Relaxed crystal structures

AcPt (Pnma), relaxed in r2SCAN:
{"group": "Pnma", "cell": {"a": 7.903, "b": 4.649, "c": 6.061}, "sites": [["Ac", "4c", 0.1826, 0.25, 0.1502], ["Pt", "4c", 0.0495, 0.25, 0.6603]]}

LaPt (Pnma), relaxed in r2SCAN:
{"group": "Pnma", "cell": {"a": 7.536, "b": 4.64, "c": 5.778}, "sites": [["La", "4c", 0.1844, 0.25, 0.1438], ["Pt", "4c", 0.047, 0.25, 0.659]]}

HfZr (Pnma), relaxed in r2SCAN:
{"group": "Pnma", "cell": {"a": 5.586, "b": 5.105, "c": 6.435}, "sites": [["Hf", "4c", 0.0803, 0.25, 0.125], ["Zr", "4c", 0.0877, 0.25, 0.6253]]}

ThHf (Pnma), relaxed in r2SCAN:
{"group": "Pnma", "cell": {"a": 5.906, "b": 5.468, "c": 6.765}, "sites": [["Hf", "4c", 0.0531, 0.25, 0.1236], ["Th", "4c", 0.0954, 0.25, 0.6331]]}

PaZr (Pnma), relaxed in r2SCAN:
{"group": "Pnma", "cell": {"a": 5.496, "b": 5.425, "c": 6.411}, "sites": [["Pa", "4c", 0.0335, 0.25, 0.1238], ["Zr", "4c", 0.0217, 0.25, 0.624]]}

ThIr (Pnma), relaxed in r2SCAN:
{"group": "Pnma", "cell": {"a": 7.671, "b": 4.211, "c": 5.827}, "sites": [["Th", "4c", 0.1706, 0.25, 0.1691], ["Ir", "4c", 0.0672, 0.25, 0.6744]]}

AcIr (Pnma), relaxed in r2SCAN:
{"group": "Pnma", "cell": {"a": 8.022, "b": 4.36, "c": 6.034}, "sites": [["Ac", "4c", 0.1788, 0.25, 0.1316], ["Ir", "4c", 0.0453, 0.25, 0.6313]]}
